Relaxed point defects in C2H4O2SeS (Pc)

Each is one defect in a periodic cell, named by the atoms that it adds and removes. Nearby atoms may have rearranged, and its site needn't be the most stable one. Unless it was free, the lattice is the bulk crystal's, which may come from another functional.

B in place of one C atom (BC15H32O16S8Se8, charge -1), loosely relaxed in r2SCAN+rVV10:
80
Lattice="-4.0273 5.3649 7.6538 4.0273 5.3649 -7.6538 -11.0546 0 -0.0166" pbc="T T T"
H 0.232 6.706 -5.182
H -3.76 4.873 -4.976
H -5.257 6.776 -5.04
H 1.839 4.91 -4.902
O -1.167 4.047 -4.663
O -6.653 4.09 -4.535
C -9.033 5.017 -3.85
C -3.536 4.963 -3.912
S -1.807 4.719 -3.556
H -3.905 5.895 -3.487
S -7.318 4.758 -3.44
H 1.664 5.96 -3.424
O -1.151 5.898 -3.042
O -6.681 5.923 -2.883
Se -4.065 3.382 -2.831
Se -9.61 3.455 -2.753
Se -4.01 8.752 -2.799
H -7.105 8.113 -2.486
H -1.617 2.606 -2.392
H -1.542 8.053 -2.351
C -7.667 9.036 -2.352
H -7.193 2.615 -2.317
C -2.17 3.535 -2.268
C -2.118 8.973 -2.258
C -7.722 3.557 -2.181
H -2.08 3.954 -1.266
H -7.646 9.434 -1.337
H -2.029 9.445 -1.281
H -7.641 3.964 -1.174
O -8.915 1.149 -1.111
O -9.125 6.843 -1.137
O -3.411 1.162 -1.009
O -3.39 6.59 -0.972
H -5.927 5.633 -0.93
H -0.452 5.635 -0.894
C -5.631 0.245 0.081
C -11.094 0.267 0.075
C -5.575 5.549 0.097
C -11.103 5.64 0.102
S -9.398 6.173 0.108
S -3.875 0.532 0.204
S -9.333 0.595 0.184
S -3.846 5.938 0.232
O -8.466 5.161 0.538
H -5.922 10.024 0.525
H -5.805 4.593 0.568
H -11.234 4.702 0.641
H -11.362 10.069 0.579
O -8.581 10.114 0.558
O -3.061 4.814 0.687
O -3.158 10.094 0.654
Se -11.605 1.862 1.145
Se -6.078 7.099 1.233
Se -11.655 7.225 1.166
H -9.296 8.343 1.176
Se -6.045 1.785 1.266
H -3.583 2.68 1.27
H -8.967 2.906 1.257
H -3.676 8.105 1.286
C -9.697 7.353 1.407
C -4.078 1.738 1.499
C -4.124 7.139 1.517
B -9.532 1.895 1.552
H -9.386 6.968 2.378
H -3.86 6.762 2.504
H -2.138 5.136 2.642
H -7.793 4.792 2.659
O -5.171 4.052 2.973
O -10.632 4.274 2.954
C -7.558 4.934 3.714
C -1.953 5.174 3.712
S -5.817 4.751 4.061
S -11.289 4.902 4.073
H -7.939 5.873 4.119
H -2.319 6.075 4.204
O -5.19 5.965 4.519
O -10.617 6.055 4.629
Se -2.507 3.543 4.678
H -10.016 5.743 6.715
H -4.41 5.672 6.713

B in place of one C atom (BC15H32O16S8Se8, charge +1), loosely relaxed in r2SCAN+rVV10:
80
Lattice="-4.0273 5.3649 7.6538 4.0273 5.3649 -7.6538 -11.0546 0 -0.0166" pbc="T T T"
H -5.571 6.68 -5.136
H 0.023 6.714 -5.144
H -3.796 4.988 -4.856
H 1.689 4.836 -4.801
O -1.219 4.121 -4.716
O -6.736 4.036 -4.618
C -3.52 5.046 -3.798
C 1.97 4.934 -3.75
S -1.776 4.77 -3.554
S -7.33 4.728 -3.5
H 1.606 5.852 -3.284
H -3.852 5.96 -3.302
O -6.682 5.941 -3.065
O -1.077 5.933 -3.058
Se -3.999 3.426 -2.761
Se -9.519 3.344 -2.653
H -7.108 8.041 -2.512
H -1.549 8.073 -2.524
H -1.555 2.616 -2.439
C -2.099 9.005 -2.387
H -7.048 2.637 -2.301
C -2.09 3.552 -2.277
C -7.601 8.993 -2.321
C -7.615 3.561 -2.173
H -1.929 9.48 -1.419
H -1.969 3.962 -1.272
H -7.413 9.39 -1.324
H -7.514 4.007 -1.181
H -5.804 5.783 -1.085
H -0.387 5.826 -1.011
O -8.838 6.667 -0.955
O -3.221 1.207 -0.926
O -3.213 6.653 -0.907
O -8.516 1.14 -0.834
B 0.035 0.103 -0.104
C -5.547 0.323 -0.039
C -5.531 5.718 -0.03
C -0.072 5.778 0.035
S -3.801 0.56 0.228
S -9.368 6.016 0.219
S -3.79 5.993 0.241
S -9.201 0.435 0.251
H -0.373 9.794 0.393
H -5.861 4.798 0.458
H -5.914 10.148 0.451
H -0.422 4.883 0.559
O -8.682 4.843 0.694
O -3.093 4.831 0.738
O -3.133 10.116 0.732
O -8.429 10.07 0.839
Se -11.52 1.775 0.905
Se -6.01 1.939 0.998
Se -6.023 7.321 1.026
Se -11.557 7.398 1.078
H -9.091 8.172 1.336
H -9.125 2.641 1.361
H -3.55 2.698 1.365
H -3.588 8.134 1.369
C -9.641 1.688 1.488
C -4.109 1.773 1.509
C -9.638 7.238 1.502
C -4.119 7.194 1.523
H -9.51 6.828 2.507
H -4.008 6.776 2.526
H -7.995 4.942 2.731
O -5.391 4.099 2.764
H -2.363 5.029 2.826
O -10.827 4.174 2.867
C -7.657 5.035 3.764
S -5.896 4.8 3.92
C -2.043 5.123 3.866
S -11.344 4.837 4.039
H -7.978 5.959 4.249
O -5.199 5.996 4.316
H -2.348 6.061 4.337
O -10.629 5.999 4.506
Se -13.561 3.547 4.947
Se -8.052 3.45 4.887
H -4.268 5.459 6.371
H -9.848 5.752 6.56

B in place of one C atom (BC15H32O16S8Se8, atomic moments summing to 0.7 μB), loosely relaxed in r2SCAN+rVV10:
80
Lattice="-4.0273 5.3649 7.6538 4.0273 5.3649 -7.6538 -11.0546 0 -0.0166" pbc="T T T"
H -5.555 6.67 -5.107
H 0.017 6.709 -5.135
H -3.78 4.995 -4.868
H 1.686 4.832 -4.807
O -1.207 4.115 -4.701
O -6.753 4.02 -4.621
C 1.964 4.94 -3.757
C -3.513 5.065 -3.811
S -7.34 4.722 -3.507
S -1.78 4.772 -3.55
H 1.613 5.867 -3.304
H -3.828 5.992 -3.331
O -6.684 5.937 -3.085
O -1.074 5.934 -3.057
Se -4.007 3.466 -2.748
Se -9.532 3.366 -2.639
H -7.057 8.052 -2.518
H -1.544 8.098 -2.513
H -1.57 2.63 -2.433
C -2.09 9.03 -2.367
H -7.059 2.65 -2.292
C -2.097 3.569 -2.266
C -7.579 8.988 -2.328
C -7.623 3.574 -2.167
H -1.898 9.505 -1.406
H -1.961 3.979 -1.265
H -7.402 9.393 -1.333
H -7.508 4.027 -1.182
H -5.783 5.759 -1.106
H -0.377 5.778 -1.018
O -8.832 6.633 -0.953
O -3.217 1.228 -0.905
O -3.208 6.653 -0.904
O -8.516 1.178 -0.809
B 0.012 0.162 -0.126
C -5.545 0.312 -0.052
C -5.526 5.693 -0.049
C -0.066 5.719 0.027
S -3.811 0.57 0.236
S -9.371 5.989 0.221
S -3.792 5.987 0.237
S -9.218 0.459 0.254
H -5.843 4.766 0.43
H -0.389 9.872 0.402
H -5.895 10.122 0.418
H -0.39 4.807 0.536
O -8.673 4.822 0.7
O -3.091 4.83 0.742
O -3.134 10.129 0.74
O -8.468 10.073 0.826
Se -11.53 1.799 0.983
Se -6.036 1.907 1.012
Se -6.049 7.29 1.012
Se -11.57 7.321 1.076
H -9.123 8.148 1.319
H -9.118 2.634 1.397
H -3.58 2.695 1.373
H -3.613 8.123 1.361
C -9.64 1.685 1.524
C -4.132 1.767 1.521
C -9.65 7.207 1.5
C -4.14 7.182 1.517
H -9.499 6.807 2.502
H -4.024 6.765 2.518
H -7.989 4.943 2.737
O -5.39 4.092 2.779
H -2.352 5.021 2.817
O -10.811 4.179 2.863
C -7.654 5.051 3.767
S -5.9 4.807 3.926
C -2.04 5.1 3.859
S -11.341 4.834 4.034
H -7.959 5.987 4.234
O -5.199 6.008 4.298
H -2.352 6.027 4.343
O -10.639 6.005 4.499
Se -13.537 3.495 4.919
Se -8.05 3.486 4.92
H -4.284 5.598 6.363
H -9.829 5.753 6.546

N in place of one C atom (C15H32NO16S8Se8, charge +1), loosely relaxed in r2SCAN+rVV10:
80
Lattice="-4.0273 5.3649 7.6538 4.0273 5.3649 -7.6538 -11.0546 0 -0.0166" pbc="T T T"
O 0.98 4.945 -6.897
H -5.365 6.727 -5.184
O -6.978 4.191 -5.041
H -0.087 6.758 -5.033
O -1.309 4.124 -4.772
H -3.887 4.987 -4.849
H 1.549 5.083 -4.844
S -7.39 4.764 -3.774
C -3.577 5.123 -3.814
C 1.916 5.108 -3.818
S -1.831 4.812 -3.615
H -3.862 6.086 -3.389
O -6.591 5.855 -3.27
H 1.673 6.023 -3.281
O -1.099 5.972 -3.166
H -7.137 2.544 -2.826
Se -9.586 3.476 -2.801
Se -9.608 8.746 -2.723
Se -4.07 3.607 -2.63
H -7.163 7.813 -2.634
C -7.619 3.482 -2.547
H -1.697 7.908 -2.483
H -1.624 2.7 -2.446
C -7.645 8.773 -2.446
C -2.124 3.656 -2.286
C -2.132 8.855 -2.167
H -7.335 3.834 -1.554
H -7.377 9.202 -1.48
H -1.916 4.097 -1.312
H -0.171 5.807 -1.186
H -5.825 5.802 -1.097
H -1.95 9.076 -1.116
O -8.994 1.196 -1.03
O -8.625 6.552 -0.871
O -3.228 6.618 -0.888
O -3.25 1.474 -0.794
C 0.037 5.686 -0.123
C -5.533 0.368 -0.013
C -5.566 5.705 -0.043
N -0.087 0.343 0.117
S -9.385 0.594 0.202
S -9.289 5.897 0.236
S -3.826 5.952 0.247
S -3.811 0.724 0.305
H -0.351 4.756 0.292
H -5.914 4.771 0.399
H -5.823 10.145 0.433
O -8.758 10.122 0.631
H -0.363 10.228 0.646
O -8.66 4.704 0.749
O -3.147 4.772 0.733
Se -11.519 7.242 0.972
Se -6.11 1.921 1.087
Se -6.033 7.284 1.054
Se -11.538 1.971 1.185
H -9.078 2.718 1.275
H -9.064 7.999 1.421
H -3.578 8.073 1.401
C -9.614 1.791 1.492
H -3.714 2.806 1.525
C -9.636 7.079 1.531
C -4.128 7.144 1.546
C -4.216 1.844 1.633
H -9.561 6.635 2.524
H -3.99 6.712 2.536
O -11.015 3.888 2.667
H -2.477 4.882 2.775
H -7.57 5.173 2.947
O -5.051 4.329 3.219
C -2.108 4.942 3.8
S -11.425 4.576 3.886
C -7.399 5.237 4.023
O -10.607 5.688 4.302
H -2.345 5.881 4.298
S -5.709 4.823 4.403
H -7.702 6.191 4.455
Se -8.07 3.658 5.024
O -5.014 5.874 5.136
H -9.8 5.811 6.58
H -4.484 5.735 6.783

N in place of one C atom (C15H32NO16S8Se8, charge -1), loosely relaxed in r2SCAN+rVV10:
80
Lattice="-4.0273 5.3649 7.6538 4.0273 5.3649 -7.6538 -11.0546 0 -0.0166" pbc="T T T"
H -5.539 6.847 -5.408
H 0.379 6.849 -5.268
H 1.802 4.954 -5.034
H -3.728 4.937 -4.942
O -6.683 4.047 -4.728
O -1.162 4.065 -4.608
C 2.021 5.025 -3.968
C -3.514 5.032 -3.878
S -7.304 4.761 -3.634
S -1.795 4.75 -3.503
H -3.861 5.976 -3.462
H 1.677 5.96 -3.527
O -6.613 5.931 -3.143
O -1.119 5.913 -2.98
Se 1.48 3.446 -2.874
Se -4.083 3.461 -2.797
H -1.663 2.624 -2.351
H -7.137 2.67 -2.426
H -7.008 8.022 -2.388
C -7.685 3.606 -2.326
H -1.478 8.127 -2.294
C -7.568 8.946 -2.253
C -2.193 3.567 -2.225
C -2.071 9.038 -2.218
H -7.599 4.051 -1.336
H -2.092 3.966 -1.217
H -7.512 9.355 -1.245
H -2.047 9.499 -1.231
O -3.679 1.157 -1.112
O -8.841 1.234 -0.991
H -0.38 5.625 -0.971
H -5.942 5.758 -1
O -8.857 6.524 -0.967
O -3.397 6.692 -0.972
H -6.257 0.553 -0.74
C -5.615 5.665 0.036
C -11.111 0.442 0.135
C -0.052 5.535 0.065
C -5.804 0.392 0.237
S -9.33 0.611 0.218
S -4.027 0.604 0.176
S -9.369 5.86 0.21
S -3.873 6.008 0.204
H -0.315 4.575 0.525
H -5.88 4.71 0.494
O -8.74 10.069 0.587
O -3.366 10.115 0.581
H -11.333 10.198 0.575
O -8.631 4.71 0.674
O -3.116 4.87 0.658
H -6.07 10.164 0.682
Se -0.991 1.879 1.078
H -9.137 2.614 1.131
H -3.613 2.781 1.131
Se -11.573 7.122 1.155
Se -6.101 7.227 1.173
H -9.152 8.028 1.284
H -3.681 8.142 1.331
N -8.961 1.651 1.433
C -4.068 1.849 1.451
Se -6.048 1.906 1.489
C -9.631 7.073 1.5
C -4.154 7.179 1.521
H -9.404 6.679 2.49
H -3.928 6.759 2.501
H -2.02 4.826 2.632
H -7.64 4.923 2.664
O -10.441 4.165 3.081
O -5.036 4.168 3.056
C -12.912 4.968 3.682
C -7.451 5.028 3.731
S -11.192 4.789 4.144
S -5.727 4.836 4.136
H -2.257 5.91 4.078
H -7.851 5.945 4.164
O -5.115 6.05 4.62
O -10.647 6.006 4.692
Se -13.472 3.431 4.79
Se -7.962 3.444 4.79
H -4.296 5.808 6.734

N in place of one C atom (C15H32NO16S8Se8, atomic moments summing to 0.7 μB), loosely relaxed in r2SCAN+rVV10:
80
Lattice="-4.0273 5.3649 7.6538 4.0273 5.3649 -7.6538 -11.0546 0 -0.0166" pbc="T T T"
H -7.312 4.884 -6.97
H -5.438 6.828 -5.238
H 0.245 6.791 -5.148
H -3.749 4.948 -4.978
H 1.732 4.949 -4.988
O -6.751 4.057 -4.779
O -1.179 4.071 -4.695
C -3.515 5.049 -3.92
C 1.998 5.036 -3.934
S -7.32 4.778 -3.663
S -1.785 4.768 -3.582
H -3.844 5.993 -3.488
H 1.667 5.969 -3.477
O -6.623 5.97 -3.237
O -1.096 5.935 -3.088
Se -9.544 3.458 -2.848
Se -4.049 3.484 -2.83
Se -9.505 8.771 -2.787
H -7.09 2.689 -2.454
H -1.628 2.657 -2.409
C -7.64 3.621 -2.333
C -2.16 3.599 -2.286
H -7.065 8.013 -2.325
H -1.544 8.045 -2.326
C -7.619 8.945 -2.233
C -2.102 8.972 -2.212
H -2.052 4.033 -1.293
H -7.529 4.069 -1.347
H -7.534 9.406 -1.251
H -2.034 9.403 -1.214
H -0.333 5.76 -1.073
O -3.492 1.254 -0.981
H -5.896 5.758 -1.031
O -3.317 6.619 -0.951
O -8.859 1.35 -0.908
O -8.747 6.499 -0.926
C -5.585 5.642 0.008
C -0.045 5.637 -0.029
C -11.096 0.421 0.122
C -5.726 0.373 0.146
S -3.959 0.613 0.227
S -9.356 5.861 0.215
S -3.837 5.938 0.208
S -9.335 0.691 0.275
H -5.877 4.687 0.449
H -0.37 4.69 0.404
H -6.01 10.137 0.563
O -3.265 10.146 0.649
O -8.735 10.167 0.646
O -8.713 4.66 0.707
O -3.115 4.774 0.669
Se -0.947 1.975 0.845
Se -11.542 7.196 1.097
Se -6.054 7.2 1.15
H -9.217 2.72 1.262
H -3.647 2.762 1.28
H -9.094 8.011 1.306
H -3.623 8.07 1.335
Se -6.078 1.881 1.394
N -9.107 1.727 1.502
C -4.11 1.812 1.54
C -9.614 7.074 1.506
C -4.115 7.115 1.524
H -9.423 6.672 2.501
H -3.899 6.698 2.508
H -2.169 4.841 2.698
H -7.662 4.928 2.711
O -10.648 4.013 3.006
O -5.091 4.127 3.059
C -13.007 4.962 3.742
C -7.471 5.036 3.778
S -11.274 4.724 4.096
S -5.743 4.8 4.163
H -2.305 5.91 4.167
H -7.844 5.969 4.198
O -10.62 5.924 4.561
O -5.11 5.985 4.686
Se -7.998 3.455 4.843
H -4.293 5.685 6.727
H -10.13 5.907 6.79

N in place of one C atom (C15H32NO16S8Se8, charge +1), loosely relaxed in HSE06:
80
Lattice="-4.0273 5.3649 7.6538 4.0273 5.3649 -7.6538 -11.0546 0 -0.0166" pbc="T T T"
O 0.918 4.814 -6.762
O -4.756 5.001 -6.74
H -5.875 6.921 -5.227
O -7.047 4.116 -5.009
H -0.17 6.697 -4.967
O -1.412 4.106 -4.831
H -3.939 5.019 -4.757
H 1.5 5.07 -4.764
S -7.397 4.813 -3.811
C 1.926 5.137 -3.768
C -3.585 5.089 -3.734
S -1.855 4.743 -3.632
O -6.601 5.973 -3.506
O -1.093 5.866 -3.171
H -3.834 6.029 -3.249
H 1.697 6.063 -3.246
H -7.01 2.73 -2.66
Se -9.472 3.545 -2.688
H -1.612 2.595 -2.581
Se -4.025 3.526 -2.619
H -1.656 7.909 -2.587
Se -4.043 8.904 -2.602
C -7.526 3.667 -2.461
C -2.087 3.546 -2.35
H -7.205 7.875 -2.446
Se -9.581 8.894 -2.378
C -2.103 8.868 -2.338
C -7.626 8.853 -2.225
H -7.256 4.121 -1.511
H -1.827 3.94 -1.372
H -1.823 9.219 -1.348
H -7.269 9.26 -1.283
H -0.128 5.798 -1.198
H -5.638 5.855 -1.152
O -8.765 1.433 -0.752
O -3.086 6.623 -0.792
O -8.551 6.357 -0.726
O -2.853 1.418 -0.514
C -5.326 0.479 -0.172
C -0.058 0.391 -0.133
C -5.447 5.719 -0.091
C 0.021 5.683 -0.128
H -5.702 10.243 0.163
S -9.431 0.701 0.258
H -5.814 4.77 0.294
H -0.451 4.789 0.27
S -9.332 5.764 0.32
S -3.733 5.947 0.296
H -0.386 10.192 0.331
S -3.673 0.675 0.425
Se -0.741 1.962 0.808
O -3.097 4.764 0.793
Se -5.973 1.97 0.939
O -8.85 4.52 0.863
Se -11.489 7.272 0.913
Se -5.981 7.254 1.016
H -9.457 2.817 1.341
N -9.926 1.897 1.453
H -9.021 7.851 1.475
H -3.556 8.039 1.47
C -9.664 6.979 1.57
C -4.108 7.11 1.58
C -4.181 1.788 1.701
H -3.627 2.722 1.66
H -9.66 6.559 2.571
H -4.016 6.673 2.57
O -11.034 3.906 2.909
O -5.375 4.096 2.866
H -7.913 4.929 2.858
H -2.52 4.781 2.997
C -7.591 5.057 3.887
C -2.129 4.959 3.997
S -11.453 4.62 4.078
S -5.865 4.72 4.053
H -7.859 6.027 4.299
H -2.361 5.953 4.369
O -10.692 5.769 4.462
O -5.129 5.844 4.554
H -4.258 5.801 6.448
H -9.461 5.989 6.41

N in place of one C atom (C15H32NO16S8Se8, atomic moments summing to 0.6 μB), loosely relaxed in HSE06:
80
Lattice="-4.0273 5.3649 7.6538 4.0273 5.3649 -7.6538 -11.0546 0 -0.0166" pbc="T T T"
H -7.311 4.915 -6.962
H -5.428 6.843 -5.245
H 0.241 6.806 -5.161
H -3.74 4.937 -4.964
H 1.741 4.932 -4.97
O -6.762 4.049 -4.778
O -1.195 4.058 -4.685
C -3.505 5.031 -3.908
C 2.006 5.015 -3.919
S -7.321 4.757 -3.664
S -1.789 4.747 -3.579
H 1.676 5.948 -3.467
H -3.835 5.973 -3.478
O -6.627 5.937 -3.243
O -1.104 5.901 -3.084
Se -9.529 3.449 -2.851
Se -4.04 3.475 -2.833
Se -9.504 8.768 -2.802
H -7.09 2.682 -2.472
H -1.628 2.646 -2.421
C -7.64 3.611 -2.348
C -2.16 3.585 -2.295
H -7.076 7.999 -2.337
H -1.551 8.033 -2.338
C -7.627 8.93 -2.24
C -2.106 8.959 -2.215
H -7.52 4.054 -1.364
H -2.047 4.016 -1.305
H -7.537 9.385 -1.258
H -2.031 9.38 -1.217
H -0.308 5.775 -1.068
O -3.499 1.265 -0.968
H -5.871 5.768 -1.033
O -8.872 1.37 -0.897
O -8.757 6.513 -0.915
O -3.32 6.628 -0.936
C -5.57 5.658 0.005
C -0.032 5.657 -0.023
C -11.086 0.445 0.128
C -5.71 0.387 0.139
S -3.96 0.629 0.23
S -9.356 5.879 0.22
S -3.84 5.958 0.215
S -9.342 0.718 0.278
H -5.866 4.706 0.443
H -0.365 4.713 0.401
O -8.744 10.204 0.648
H -5.996 10.154 0.552
O -8.72 4.693 0.712
O -3.122 4.807 0.673
O -3.268 10.178 0.652
Se -0.951 2.007 0.813
Se -11.538 7.204 1.089
Se -6.039 7.199 1.137
H -9.217 2.733 1.263
H -3.65 2.77 1.273
H -9.102 8.015 1.3
H -3.626 8.079 1.328
Se -6.06 1.885 1.373
N -9.11 1.746 1.493
C -4.111 1.822 1.53
C -9.624 7.082 1.497
C -4.119 7.129 1.516
H -9.439 6.687 2.492
H -3.906 6.718 2.499
H -2.178 4.835 2.71
H -7.665 4.917 2.729
O -10.669 3.993 3.02
O -5.109 4.121 3.077
C -13.007 4.947 3.75
C -7.47 5.018 3.793
S -11.29 4.7 4.102
S -5.756 4.776 4.173
H -7.842 5.948 4.214
H -2.303 5.891 4.178
O -10.644 5.889 4.564
O -5.122 5.949 4.693
Se -7.994 3.454 4.852
H -4.276 5.695 6.735
H -10.109 5.914 6.784

N in place of one C atom (C15H32NO16S8Se8, charge -1), loosely relaxed in HSE06:
80
Lattice="-4.0273 5.3649 7.6538 4.0273 5.3649 -7.6538 -11.0546 0 -0.0166" pbc="T T T"
H -5.534 6.863 -5.405
H 0.382 6.875 -5.295
H 1.81 4.948 -5.021
H -3.719 4.928 -4.928
O -6.702 4.036 -4.715
O -1.176 4.058 -4.589
C 2.028 5.011 -3.958
C -3.506 5.015 -3.866
S -7.314 4.741 -3.628
S -1.802 4.731 -3.488
H 1.685 5.944 -3.519
H -3.851 5.956 -3.449
O -6.625 5.897 -3.14
O -1.132 5.882 -2.967
Se 1.5 3.443 -2.882
Se -4.062 3.454 -2.808
H -1.665 2.613 -2.356
H -7.14 2.655 -2.439
H -7.019 8.005 -2.396
C -7.685 3.588 -2.334
H -1.481 8.12 -2.299
C -7.575 8.928 -2.257
C -2.196 3.551 -2.228
C -2.073 9.028 -2.222
H -7.595 4.026 -1.345
H -7.512 9.331 -1.251
H -2.092 3.943 -1.221
H -2.043 9.486 -1.237
O -3.703 1.176 -1.111
O -8.857 1.251 -0.972
H -0.362 5.625 -0.963
H -5.926 5.77 -0.998
O -8.882 6.538 -0.96
O -3.406 6.705 -0.958
H -6.25 0.564 -0.736
C -5.603 5.683 0.036
C -11.102 0.462 0.134
C -0.041 5.54 0.072
C -5.797 0.408 0.238
S -9.341 0.638 0.231
S -4.04 0.622 0.166
S -9.373 5.881 0.213
S -3.879 6.03 0.21
H -0.301 4.581 0.527
H -5.868 4.73 0.491
O -8.756 10.106 0.591
H -11.329 10.225 0.579
O -3.367 10.153 0.572
O -8.627 4.749 0.675
O -3.122 4.905 0.66
H -6.066 10.184 0.681
Se -0.985 1.9 1.048
H -9.157 2.631 1.134
H -3.621 2.792 1.102
Se -11.57 7.114 1.144
Se -6.082 7.23 1.158
H -9.169 8.039 1.268
H -3.687 8.159 1.316
N -8.977 1.672 1.429
C -4.074 1.864 1.429
Se -6.04 1.917 1.477
C -9.642 7.085 1.489
C -4.157 7.199 1.509
H -9.41 6.702 2.478
H -3.927 6.789 2.489
H -2.01 4.798 2.638
H -7.627 4.91 2.676
O -10.447 4.144 3.105
O -5.046 4.152 3.075
C -12.903 4.942 3.685
C -7.438 5.012 3.74
S -11.201 4.76 4.15
S -5.728 4.821 4.145
H -2.246 5.883 4.072
H -7.837 5.927 4.17
O -5.121 6.022 4.626
O -10.665 5.968 4.699
Se -13.46 3.417 4.79
Se -7.937 3.434 4.791
H -4.281 5.813 6.735
